Relaxed crystal structures

Dy2VO5 (P21/c), relaxed in r2SCAN+U:
{"group": "P2_1/c", "cell": {"a": 9.171, "b": 7.018, "c": 6.703, "beta": 95.24}, "sites": [["Dy", "4e", 0.0287, 0.1184, 0.2325], ["Dy", "4e", 0.3484, 0.1476, -0.0413], ["V", "4e", 0.3075, 0.6023, -0.0386], ["O", "4e", 0.1095, 0.6421, 0.9567], ["O", "4e", 0.1042, 0.1193, 0.9104], ["O", "4e", 0.2789, 0.0829, 0.2666], ["O", "4e", 0.3775, 0.0671, 0.6391], ["O", "4e", 0.3982, 0.6757, 0.4841]]}

Dy2VO5 (Pnma), relaxed in r2SCAN+U:
{"group": "Pnma", "cell": {"a": 10.24, "b": 3.693, "c": 11.153}, "sites": [["Dy", "4c", 0.1206, 0.25, 0.2261], ["Dy", "4c", 0.1382, 0.25, 0.5543], ["V", "4c", 0.168, 0.25, 0.8817], ["O", "4c", 0.4945, 0.25, 0.106], ["O", "4c", 0.2252, 0.25, 0.0422], ["O", "4c", 0.2554, 0.25, 0.7321], ["O", "4c", 0.5059, 0.25, 0.6503], ["O", "4c", 0.2695, 0.25, 0.3843]]}
